Relaxed structures from a DFT study of these cases:
- atomic H on the Si-terminated MnP-type RhSi(011) surface; axes b < a < c, 1.3 H atoms/nm²
- subsurface interstitial H under the Si-terminated MnP-type RhSi(011) surface; axes b < a < c, 1.3 H atoms/nm²
- inward diffusion of H at the Si-terminated MnP-type RhSi(011) surface; axes b < a < c, 1.3 H atoms/nm²
- outward diffusion of H at the Si-terminated MnP-type RhSi(011) surface; axes b < a < c, 1.3 H atoms/nm²
- the transition state for diffusion of H into the Si-terminated MnP-type RhSi(011) surface; axes b < a < c, 1.3 H atoms/nm²

They can include metastable forms, forms that only their symmetry keeps from distorting, and reference structures, such as a clean host or a free molecule. Many lattices were held, and may come from another functional. Learned potentials proposed many of the starting structures, and made any amorphous part.

A slab (1 H, 32 Rh and 32 Si atoms), relaxed in rev-vdW-DF2 with the first 20 atoms held:
65
Lattice="9.0261 0 0 -2.1576 8.7645 0 0 0 23.6" pbc="T T F"
Si 0.008 1.305 5.5
Si 6.682 4.062 5.5
Si 3.442 5.688 5.5
Si 1.09 8.444 5.5
Rh -0.078 3.615 6.226
Rh 4.418 3.594 6.226
Rh -1.174 7.976 6.226
Rh 3.356 7.998 6.226
Rh 2.271 1.739 6.491
Rh 6.801 1.761 6.491
Rh 1.209 6.143 6.491
Rh 5.705 6.121 6.491
Si 4.537 1.292 7.217
Si 2.185 4.05 7.217
Si -1.054 5.675 7.217
Si 5.619 8.432 7.217
Si 1.077 0.468 8.293
Si 7.751 3.225 8.293
Si 4.511 4.85 8.293
Si 2.159 7.607 8.293
Rh 5.5 2.733 9.053
Rh 1.017 2.771 9.055
Rh -0.09 7.113 9.061
Rh 4.456 7.152 9.054
Rh 3.343 0.876 9.271
Rh 7.896 0.925 9.276
Rh 2.306 5.308 9.276
Rh 6.782 5.258 9.284
Si 5.632 0.45 9.989
Si 3.263 3.186 9.994
Si 0.042 4.829 9.997
Si 6.699 7.577 10.006
Si -0.221 2.385 11.103
Si 5.575 4.025 11.1
Si 3.22 6.774 11.099
Si -0.019 8.405 11.103
Rh 6.538 1.923 11.811
Rh 2.047 1.955 11.807
Rh 0.951 6.301 11.811
Rh 5.485 6.34 11.819
Rh 4.396 0.064 11.996
Rh 8.942 0.099 12.022
Rh 7.83 4.445 12.009
Rh 3.346 4.481 12.005
Si 4.303 2.372 12.767
Si 1.091 3.999 12.777
Si -1.272 6.762 12.779
Si 4.512 8.401 12.779
Si 0.948 1.499 14.023
Si 6.735 3.157 13.961
Si 4.334 5.833 13.962
Si 1.187 7.531 13.954
Rh 7.67 0.983 14.544
Rh 3.27 1.074 14.503
Rh 2.068 5.334 14.521
Rh 6.683 5.48 14.53
Rh -0.073 3.558 14.742
Rh 4.465 3.589 14.76
Rh 3.404 7.929 14.803
Rh -1.079 7.968 14.794
Si 5.447 1.494 15.346
Si -0.104 5.858 15.34
Si 5.677 7.49 15.314
Si 2.213 3.092 15.592
H 2.042 2.886 17.075

A slab (1 H, 32 Rh and 32 Si atoms), relaxed in rev-vdW-DF2 with the first 20 atoms held:
65
Lattice="9.0261 0 0 -2.1576 8.7645 0 0 0 23.6" pbc="T T F"
Si 0.008 1.305 5.5
Si 6.682 4.062 5.5
Si 3.442 5.688 5.5
Si 1.09 8.444 5.5
Rh -0.078 3.615 6.226
Rh 4.418 3.594 6.226
Rh -1.174 7.976 6.226
Rh 3.356 7.998 6.226
Rh 2.271 1.739 6.491
Rh 6.801 1.761 6.491
Rh 1.209 6.143 6.491
Rh 5.705 6.121 6.491
Si 4.537 1.292 7.217
Si 2.185 4.05 7.217
Si -1.054 5.675 7.217
Si 5.619 8.432 7.217
Si 1.077 0.468 8.293
Si 7.751 3.225 8.293
Si 4.511 4.85 8.293
Si 2.159 7.607 8.293
Rh 5.504 2.733 9.057
Rh 1.018 2.766 9.052
Rh -0.089 7.116 9.06
Rh 4.451 7.151 9.062
Rh 3.347 0.88 9.282
Rh 7.895 0.92 9.281
Rh 2.303 5.305 9.277
Rh 6.784 5.26 9.281
Si 5.627 0.445 10.007
Si 3.268 3.192 10
Si 0.039 4.821 9.997
Si 6.704 7.575 10.003
Si -0.187 2.367 11.102
Si 5.6 4.006 11.104
Si 3.238 6.761 11.109
Si 0.009 8.389 11.104
Rh 6.569 1.902 11.822
Rh 0.974 6.29 11.82
Rh 5.504 6.317 11.83
Rh 2.078 1.925 11.85
Rh 8.963 0.065 12.05
Rh 7.864 4.426 12.032
Rh 3.361 4.46 12.025
Rh 4.418 0.062 12.056
Si 4.349 2.377 12.783
Si 1.103 3.993 12.79
Si -1.247 6.737 12.784
Si 4.539 8.376 12.799
Si 0.918 1.425 13.942
Si 1.222 7.492 13.935
Si 6.793 3.126 13.967
Si 4.377 5.796 13.969
Rh 7.702 0.941 14.594
Rh 2.113 5.327 14.576
Rh 6.728 5.459 14.552
Rh 3.227 1.019 14.658
Rh -0.013 3.519 14.817
Rh 4.517 3.536 14.818
Rh 3.426 7.9 14.816
Rh -1.047 7.944 14.89
Si 5.504 1.453 15.344
Si 2.252 3.087 15.342
Si 5.694 7.448 15.348
Si -0.076 5.832 15.354
H 2.295 0.178 15.87

A slab (1 H, 32 Rh and 32 Si atoms), relaxed in rev-vdW-DF2 with the first 20 atoms held:
65
Lattice="9.0261 0 0 -2.1576 8.7645 0 0 0 23.6" pbc="T T F"
Si 0.008 1.305 5.5
Si 6.682 4.062 5.5
Si 3.442 5.688 5.5
Si 1.09 8.444 5.5
Rh -0.078 3.615 6.226
Rh 4.418 3.594 6.226
Rh -1.174 7.976 6.226
Rh 3.356 7.998 6.226
Rh 2.271 1.739 6.491
Rh 6.801 1.761 6.491
Rh 1.209 6.143 6.491
Rh 5.705 6.121 6.491
Si 4.537 1.292 7.217
Si 2.185 4.05 7.217
Si -1.054 5.675 7.217
Si 5.619 8.432 7.217
Si 1.077 0.468 8.293
Si 7.751 3.225 8.293
Si 4.511 4.85 8.293
Si 2.159 7.607 8.293
Rh -0.091 7.109 9.036
Rh 5.502 2.732 9.058
Rh 1.016 2.77 9.054
Rh 4.45 7.151 9.059
Rh 3.346 0.876 9.288
Rh 7.897 0.922 9.281
Rh 2.303 5.304 9.279
Rh 6.782 5.259 9.279
Si 5.635 0.447 10.007
Si 3.269 3.191 10.006
Si 0.042 4.826 10.015
Si 6.697 7.569 10.005
Si -0.176 2.369 11.113
Si 5.616 4.004 11.104
Si 3.254 6.745 11.113
Si -0.009 8.351 11.067
Rh 6.584 1.904 11.839
Rh 5.517 6.307 11.842
Rh 2.085 1.916 11.862
Rh 0.99 6.295 11.85
Rh 8.968 0.067 12.04
Rh 3.365 4.45 12.038
Rh 7.876 4.43 12.046
Rh 4.444 0.05 12.054
Si 4.411 2.419 12.823
Si 1.108 3.987 12.831
Si -1.237 6.739 12.822
Si 4.556 8.358 12.816
H 2.924 0.636 12.891
Si 0.949 1.389 14.026
Si 6.836 3.094 13.994
Si 4.409 5.752 13.99
Si 1.239 7.433 14.038
Rh 7.733 0.9 14.615
Rh 3.312 1.019 14.619
Rh 2.156 5.275 14.637
Rh 6.749 5.401 14.608
Rh 3.456 7.862 14.845
Rh 0.02 3.483 14.868
Rh 4.571 3.507 14.89
Rh -1.032 7.89 14.866
Si 5.554 1.412 15.379
Si 2.292 3.029 15.386
Si -0.061 5.79 15.395
Si 5.722 7.403 15.363

A slab (1 H, 32 Rh and 32 Si atoms), relaxed in rev-vdW-DF2 with the first 20 atoms held:
65
Lattice="9.0261 0 0 -2.1576 8.7645 0 0 0 23.6" pbc="T T F"
Si 0.008 1.305 5.5
Si 6.682 4.062 5.5
Si 3.442 5.688 5.5
Si 1.09 8.444 5.5
Rh -0.078 3.615 6.226
Rh 4.418 3.594 6.226
Rh -1.174 7.976 6.226
Rh 3.356 7.998 6.226
Rh 2.271 1.739 6.491
Rh 6.801 1.761 6.491
Rh 1.209 6.143 6.491
Rh 5.705 6.121 6.491
Si 4.537 1.292 7.217
Si 2.185 4.05 7.217
Si -1.054 5.675 7.217
Si 5.619 8.432 7.217
Si 1.077 0.468 8.293
Si 7.751 3.225 8.293
Si 4.511 4.85 8.293
Si 2.159 7.607 8.293
Rh 5.5 2.731 9.054
Rh 1.019 2.768 9.058
Rh -0.091 7.118 9.053
Rh 4.45 7.152 9.056
Rh 3.346 0.877 9.281
Rh 7.893 0.925 9.277
Rh 2.306 5.304 9.28
Rh 6.775 5.263 9.268
Si 5.631 0.443 10.008
Si 3.271 3.189 10.007
Si 0.041 4.832 9.985
Si 6.7 7.573 10.001
Si -0.187 2.369 11.107
Si 5.598 3.998 11.107
Si 3.245 6.75 11.112
Si 0.012 8.384 11.107
Rh 2.078 1.926 11.838
Rh 6.57 1.911 11.833
Rh 0.976 6.285 11.831
Rh 5.515 6.312 11.833
Rh 4.431 0.043 12.04
Rh 8.947 0.082 12.03
Rh 7.863 4.442 12.002
Rh 3.373 4.451 12.04
Si 4.34 2.348 12.813
Si 1.125 3.971 12.801
Si -1.251 6.781 12.793
Si 4.538 8.361 12.814
H -0.842 4.714 13.822
Si 0.961 1.366 13.989
Si 6.777 3.03 14.006
Si 4.404 5.751 13.983
Si 1.219 7.464 13.974
Rh 7.729 0.894 14.627
Rh 3.3 1.014 14.603
Rh 2.13 5.286 14.615
Rh 6.761 5.383 14.613
Rh 3.445 7.848 14.843
Rh 0.01 3.484 14.868
Rh 4.554 3.503 14.861
Rh -1.033 7.878 14.871
Si 5.514 1.385 15.399
Si 2.287 3.019 15.36
Si 5.715 7.4 15.364
Si -0.008 5.843 15.504

A slab (1 H, 32 Rh and 32 Si atoms), relaxed in rev-vdW-DF2 with the first 20 atoms held:
65
Lattice="9.0261 0 0 -2.1576 8.7645 0 0 0 23.6" pbc="T T F"
Si 0.008 1.305 5.5
Si 6.682 4.062 5.5
Si 3.442 5.688 5.5
Si 1.09 8.444 5.5
Rh -0.078 3.615 6.226
Rh 4.418 3.594 6.226
Rh -1.174 7.976 6.226
Rh 3.356 7.998 6.226
Rh 2.271 1.739 6.491
Rh 6.801 1.761 6.491
Rh 1.209 6.143 6.491
Rh 5.705 6.121 6.491
Si 4.537 1.292 7.217
Si 2.185 4.05 7.217
Si -1.054 5.675 7.217
Si 5.619 8.432 7.217
Si 1.077 0.468 8.293
Si 7.751 3.225 8.293
Si 4.511 4.85 8.293
Si 2.159 7.607 8.293
Rh 5.515 2.732 9.073
Rh 1.018 2.777 9.074
Rh -0.081 7.133 9.077
Rh 4.453 7.152 9.067
Rh 3.364 0.889 9.305
Rh 7.904 0.927 9.29
Rh 2.301 5.306 9.288
Rh 6.794 5.262 9.29
Si 5.649 0.437 10.036
Si 3.337 3.252 10.02
Si 0.037 4.84 10.039
Si 6.711 7.577 10.027
H 1.847 1.505 10.117
Si 5.631 3.987 11.142
Si 3.262 6.737 11.132
Si -0.198 2.367 11.152
Si 0.03 8.309 11.185
Rh 2.089 1.905 11.876
Rh 6.583 1.885 11.869
Rh 1.01 6.254 11.887
Rh 5.525 6.299 11.853
Rh 4.438 0.031 12.065
Rh 8.976 0.054 12.065
Rh 3.39 4.429 12.072
Rh 7.873 4.418 12.074
Si 1.121 3.964 12.843
Si 4.555 8.345 12.837
Si 4.364 2.339 12.85
Si -1.243 6.72 12.858
Si 0.998 1.363 14.023
Si 6.847 3.086 14.019
Si 4.433 5.754 14.008
Si 1.26 7.472 14.029
Rh 7.758 0.896 14.624
Rh 3.34 1.014 14.65
Rh 2.166 5.279 14.622
Rh 6.772 5.394 14.643
Rh 0.045 3.468 14.874
Rh 4.585 3.509 14.885
Rh -1.006 7.885 14.895
Rh 3.483 7.853 14.876
Si 5.566 1.409 15.392
Si 2.314 3.024 15.391
Si -0.025 5.787 15.395
Si 5.747 7.403 15.39

A slab (1 H, 32 Rh and 32 Si atoms), relaxed in rev-vdW-DF2 with the first 20 atoms held:
65
Lattice="9.0261 0 0 -2.1576 8.7645 0 0 0 23.6" pbc="T T F"
Si 0.008 1.305 5.5
Si 6.682 4.062 5.5
Si 3.442 5.688 5.5
Si 1.09 8.444 5.5
Rh -0.078 3.615 6.226
Rh 4.418 3.594 6.226
Rh -1.174 7.976 6.226
Rh 3.356 7.998 6.226
Rh 2.271 1.739 6.491
Rh 6.801 1.761 6.491
Rh 1.209 6.143 6.491
Rh 5.705 6.121 6.491
Si 4.537 1.292 7.217
Si 2.185 4.05 7.217
Si -1.054 5.675 7.217
Si 5.619 8.432 7.217
Si 1.077 0.468 8.293
Si 7.751 3.225 8.293
Si 4.511 4.85 8.293
Si 2.159 7.607 8.293
Rh 5.508 2.731 9.057
Rh 1.02 2.769 9.064
Rh -0.087 7.111 9.065
Rh 4.446 7.152 9.058
Rh 3.349 0.873 9.284
Rh 7.903 0.921 9.285
Rh 2.301 5.295 9.283
Rh 6.763 5.272 9.268
Si 5.637 0.455 10.012
Si 3.293 3.167 10.012
Si -0.014 4.818 9.977
Si 6.709 7.578 10.023
Si -0.161 2.369 11.127
Si 5.631 3.993 11.122
H 1.947 4.954 11.059
Si 3.314 6.813 11.139
Si 0.029 8.381 11.123
Rh 6.597 1.907 11.849
Rh 2.1 1.926 11.867
Rh 1.011 6.286 11.853
Rh 5.537 6.3 11.863
Rh 4.452 0.048 12.054
Rh 8.983 0.067 12.056
Rh 3.39 4.441 12.063
Rh 7.901 4.432 12.051
Si 4.374 2.35 12.836
Si -1.228 6.737 12.832
Si 4.57 8.375 12.847
Si 1.097 3.937 12.901
Si 0.998 1.381 14.019
Si 6.865 3.093 14.002
Si 4.432 5.765 14.015
Si 1.266 7.475 14.011
Rh 7.765 0.903 14.639
Rh 3.343 1.024 14.619
Rh 2.167 5.279 14.63
Rh 6.778 5.402 14.615
Rh 0.045 3.468 14.933
Rh 4.594 3.514 14.871
Rh -1.001 7.894 14.867
Rh 3.482 7.863 14.874
Si 5.571 1.421 15.383
Si 2.329 3.026 15.404
Si -0.027 5.8 15.387
Si 5.754 7.409 15.386

A slab (1 H, 32 Rh and 32 Si atoms), relaxed in rev-vdW-DF2 with the first 20 atoms held:
65
Lattice="9.0261 0 0 -2.1576 8.7645 0 0 0 23.6" pbc="T T F"
Si 0.008 1.305 5.5
Si 6.682 4.062 5.5
Si 3.442 5.688 5.5
Si 1.09 8.444 5.5
Rh -0.078 3.615 6.226
Rh 4.418 3.594 6.226
Rh -1.174 7.976 6.226
Rh 3.356 7.998 6.226
Rh 2.271 1.739 6.491
Rh 6.801 1.761 6.491
Rh 1.209 6.143 6.491
Rh 5.705 6.121 6.491
Si 4.537 1.292 7.217
Si 2.185 4.05 7.217
Si -1.054 5.675 7.217
Si 5.619 8.432 7.217
Si 1.077 0.468 8.293
Si 7.751 3.225 8.293
Si 4.511 4.85 8.293
Si 2.159 7.607 8.293
Rh 5.492 2.735 9.057
Rh 1.022 2.765 9.069
Rh -0.097 7.124 9.078
Rh 4.468 7.152 9.069
Rh 7.855 0.964 9.198
Rh 3.35 0.87 9.292
Rh 6.797 5.237 9.285
Rh 2.313 5.309 9.289
Si 5.628 0.445 10.018
Si 3.277 3.186 10.033
Si 0.055 4.83 10.022
Si 6.715 7.517 10.038
H 8.555 0.443 10.666
Si 5.64 3.975 11.128
Si 3.295 6.733 11.136
Si -0.118 2.408 11.156
Si 0.06 8.354 11.151
Rh 2.114 1.903 11.888
Rh 6.637 1.877 11.859
Rh 1.032 6.26 11.873
Rh 5.558 6.295 11.872
Rh 4.48 0.032 12.067
Rh 3.419 4.428 12.072
Rh 7.903 4.411 12.067
Rh 0.027 0.01 12.224
Si 4.395 2.335 12.839
Si 1.156 3.969 12.865
Si -1.175 6.678 12.877
Si 4.574 8.343 12.875
Si 6.898 3.069 14.019
Si 4.466 5.753 14.021
Si 1.301 7.465 14.019
Si 1.034 1.377 14.068
Rh 3.378 1.011 14.634
Rh 2.204 5.275 14.643
Rh 6.813 5.381 14.649
Rh 7.792 0.889 14.681
Rh 0.083 3.467 14.907
Rh 4.627 3.501 14.871
Rh 3.514 7.845 14.911
Rh -0.962 7.878 14.902
Si 5.6 1.41 15.406
Si 2.364 3.025 15.408
Si 0.017 5.788 15.413
Si 5.789 7.39 15.409

A slab (1 H, 32 Rh and 32 Si atoms), relaxed in rev-vdW-DF2 with the first 20 atoms held:
65
Lattice="9.0261 0 0 -2.1576 8.7645 0 0 0 23.6" pbc="T T F"
Si 0.008 1.305 5.5
Si 6.682 4.062 5.5
Si 3.442 5.688 5.5
Si 1.09 8.444 5.5
Rh -0.078 3.615 6.226
Rh 4.418 3.594 6.226
Rh -1.174 7.976 6.226
Rh 3.356 7.998 6.226
Rh 2.271 1.739 6.491
Rh 6.801 1.761 6.491
Rh 1.209 6.143 6.491
Rh 5.705 6.121 6.491
Si 4.537 1.292 7.217
Si 2.185 4.05 7.217
Si -1.054 5.675 7.217
Si 5.619 8.432 7.217
Si 1.077 0.468 8.293
Si 7.751 3.225 8.293
Si 4.511 4.85 8.293
Si 2.159 7.607 8.293
Rh -0.088 7.113 9.049
Rh 5.502 2.731 9.065
Rh 1.021 2.77 9.052
Rh 4.447 7.151 9.059
Rh 3.346 0.881 9.279
Rh 7.893 0.923 9.271
Rh 2.304 5.306 9.288
Rh 6.783 5.256 9.279
Si 5.628 0.444 10.011
Si 3.269 3.191 10.016
Si 0.042 4.828 10.002
Si 6.703 7.567 9.983
Si -0.184 2.379 11.097
Si 5.597 4.002 11.114
Si 3.238 6.757 11.118
Si 0.027 8.382 11.086
Rh 6.57 1.898 11.829
Rh 5.517 6.322 11.83
Rh 2.069 1.934 11.85
Rh 0.967 6.29 11.854
Rh 8.959 0.091 11.996
Rh 7.862 4.407 12.03
Rh 3.371 4.461 12.042
Rh 4.419 0.052 12.051
Si 4.344 2.361 12.82
Si 1.111 3.986 12.819
Si -1.26 6.659 12.809
Si 4.54 8.374 12.81
H -1.191 8.453 13.286
Si 6.841 3.122 13.982
Si 4.423 5.797 13.983
Si 1.248 7.51 14
Si 0.995 1.48 14.065
Rh 7.753 0.933 14.599
Rh 3.324 1.063 14.634
Rh 2.157 5.321 14.601
Rh 6.766 5.44 14.627
Rh 4.582 3.552 14.847
Rh 3.468 7.898 14.846
Rh 0.026 3.526 14.866
Rh -1.01 7.93 14.925
Si 5.558 1.451 15.359
Si 2.324 3.092 15.409
Si -0.024 5.825 15.387
Si 5.723 7.441 15.395

A slab (1 H, 32 Rh and 32 Si atoms), relaxed in rev-vdW-DF2 with the first 20 atoms held:
65
Lattice="9.0261 0 0 -2.1576 8.7645 0 0 0 23.6" pbc="T T F"
Si 0.008 1.305 5.5
Si 6.682 4.062 5.5
Si 3.442 5.688 5.5
Si 1.09 8.444 5.5
Rh -0.078 3.615 6.226
Rh 4.418 3.594 6.226
Rh -1.174 7.976 6.226
Rh 3.356 7.998 6.226
Rh 2.271 1.739 6.491
Rh 6.801 1.761 6.491
Rh 1.209 6.143 6.491
Rh 5.705 6.121 6.491
Si 4.537 1.292 7.217
Si 2.185 4.05 7.217
Si -1.054 5.675 7.217
Si 5.619 8.432 7.217
Si 1.077 0.468 8.293
Si 7.751 3.225 8.293
Si 4.511 4.85 8.293
Si 2.159 7.607 8.293
Rh 5.498 2.734 9.045
Rh 1.019 2.769 9.058
Rh -0.091 7.117 9.059
Rh 4.452 7.153 9.052
Rh 3.347 0.875 9.281
Rh 7.895 0.924 9.271
Rh 2.305 5.305 9.279
Rh 6.781 5.264 9.275
Si 5.633 0.441 9.996
Si 3.268 3.188 10.005
Si 0.04 4.827 10.004
Si 6.705 7.579 10.005
Si -0.183 2.368 11.108
Si 5.601 4.007 11.093
Si 3.247 6.753 11.106
Si 0.011 8.379 11.116
Rh 2.076 1.926 11.844
Rh 6.569 1.911 11.803
Rh 0.984 6.283 11.833
Rh 5.51 6.323 11.821
Rh 4.437 0.041 12.033
Rh 8.954 0.077 12.045
Rh 7.867 4.433 12.034
Rh 3.37 4.453 12.034
Si 4.34 2.335 12.781
Si 1.108 3.982 12.823
Si -1.238 6.747 12.81
Si 4.549 8.386 12.83
H 5.695 4.322 13.845
Si 6.964 2.991 13.943
Si 0.99 1.36 13.996
Si 4.381 5.835 13.953
Si 1.255 7.472 13.979
Rh 3.331 1.017 14.599
Rh 2.171 5.278 14.621
Rh 6.78 5.401 14.635
Rh 7.78 0.871 14.695
Rh 4.561 3.497 14.835
Rh 0.055 3.482 14.888
Rh -1.005 7.873 14.869
Rh 3.468 7.872 14.873
Si 5.558 1.419 15.363
Si 2.305 3.011 15.379
Si -0.003 5.805 15.386
Si 5.744 7.39 15.41

A slab (1 H, 32 Rh and 32 Si atoms), relaxed in rev-vdW-DF2 with the first 20 atoms held:
65
Lattice="9.0261 0 0 -2.1576 8.7645 0 0 0 23.6" pbc="T T F"
Si 0.008 1.305 5.5
Si 6.682 4.062 5.5
Si 3.442 5.688 5.5
Si 1.09 8.444 5.5
Rh -0.078 3.615 6.226
Rh 4.418 3.594 6.226
Rh -1.174 7.976 6.226
Rh 3.356 7.998 6.226
Rh 2.271 1.739 6.491
Rh 6.801 1.761 6.491
Rh 1.209 6.143 6.491
Rh 5.705 6.121 6.491
Si 4.537 1.292 7.217
Si 2.185 4.05 7.217
Si -1.054 5.675 7.217
Si 5.619 8.432 7.217
Si 1.077 0.468 8.293
Si 7.751 3.225 8.293
Si 4.511 4.85 8.293
Si 2.159 7.607 8.293
Rh 4.444 7.155 9.031
Rh 5.504 2.735 9.067
Rh 1.022 2.766 9.067
Rh -0.099 7.115 9.055
Rh 3.344 0.88 9.274
Rh 7.903 0.918 9.285
Rh 2.307 5.299 9.283
Rh 6.781 5.258 9.293
Si 5.643 0.454 10.008
Si 3.278 3.189 10.027
Si 0.038 4.812 10.012
Si 6.685 7.563 10.025
H 1.804 7.546 10.988
Si -0.161 2.354 11.129
Si 5.637 3.972 11.137
Si 3.407 6.65 11.109
Si -0.056 8.387 11.1
Rh 2.113 1.902 11.858
Rh 6.599 1.886 11.861
Rh 1.001 6.279 11.857
Rh 5.587 6.261 11.921
Rh 4.478 0.023 12.068
Rh 8.967 0.06 12.065
Rh 3.392 4.43 12.079
Rh 7.913 4.413 12.067
Si 4.379 2.339 12.844
Si 4.572 8.335 12.849
Si 1.136 3.951 12.852
Si -1.209 6.729 12.86
Si 1.009 1.358 14.013
Si 6.867 3.076 14.013
Si 4.44 5.735 14.048
Si 1.269 7.445 14.04
Rh 7.773 0.882 14.632
Rh 3.355 0.996 14.617
Rh 6.788 5.384 14.641
Rh 2.179 5.262 14.652
Rh 0.058 3.455 14.886
Rh 4.6 3.487 14.889
Rh 3.492 7.838 14.883
Rh -0.99 7.879 14.896
Si 5.58 1.395 15.386
Si 2.33 2.999 15.39
Si -0.018 5.772 15.406
Si 5.764 7.395 15.4

A slab (1 H, 32 Rh and 32 Si atoms), relaxed in rev-vdW-DF2 with the first 20 atoms held:
65
Lattice="9.0261 0 0 -2.1576 8.7645 0 0 0 23.6" pbc="T T F"
Si 0.008 1.305 5.5
Si 6.682 4.062 5.5
Si 3.442 5.688 5.5
Si 1.09 8.444 5.5
Rh -0.078 3.615 6.226
Rh 4.418 3.594 6.226
Rh -1.174 7.976 6.226
Rh 3.356 7.998 6.226
Rh 2.271 1.739 6.491
Rh 6.801 1.761 6.491
Rh 1.209 6.143 6.491
Rh 5.705 6.121 6.491
Si 4.537 1.292 7.217
Si 2.185 4.05 7.217
Si -1.054 5.675 7.217
Si 5.619 8.432 7.217
Si 1.077 0.468 8.293
Si 7.751 3.225 8.293
Si 4.511 4.85 8.293
Si 2.159 7.607 8.293
Rh 4.457 7.155 9.016
Rh 5.501 2.737 9.066
Rh 1.024 2.768 9.066
Rh -0.092 7.115 9.062
Rh 3.353 0.873 9.28
Rh 7.9 0.924 9.282
Rh 2.297 5.309 9.287
Rh 6.783 5.26 9.291
Si 5.641 0.448 9.997
Si 3.272 3.188 10.018
Si 0.037 4.822 10.014
Si 6.702 7.57 10.018
Si 3.326 6.698 11.039
Si -0.18 2.366 11.122
Si 5.612 3.996 11.127
Si -0.003 8.373 11.112
Rh 2.089 1.914 11.843
Rh 6.578 1.902 11.839
Rh 0.982 6.289 11.881
Rh 5.527 6.296 11.878
Rh 4.446 0.045 12.019
Rh 8.959 0.067 12.046
Rh 3.366 4.445 12.062
Rh 7.881 4.433 12.052
H 2.292 7.165 12.582
Si 4.348 2.348 12.812
Si 1.108 3.959 12.841
Si -1.247 6.743 12.846
Si 4.552 8.363 12.833
Si 0.969 1.365 13.992
Si 6.825 3.089 13.988
Si 4.392 5.757 14.015
Si 1.182 7.452 14.197
Rh 7.731 0.898 14.615
Rh 3.311 1.011 14.604
Rh 6.735 5.395 14.617
Rh 2.131 5.272 14.661
Rh 0.015 3.459 14.868
Rh 4.551 3.504 14.85
Rh -1.06 7.893 14.899
Rh 3.453 7.859 14.886
Si 5.539 1.419 15.366
Si 2.286 3.009 15.377
Si -0.099 5.749 15.432
Si 5.705 7.402 15.392
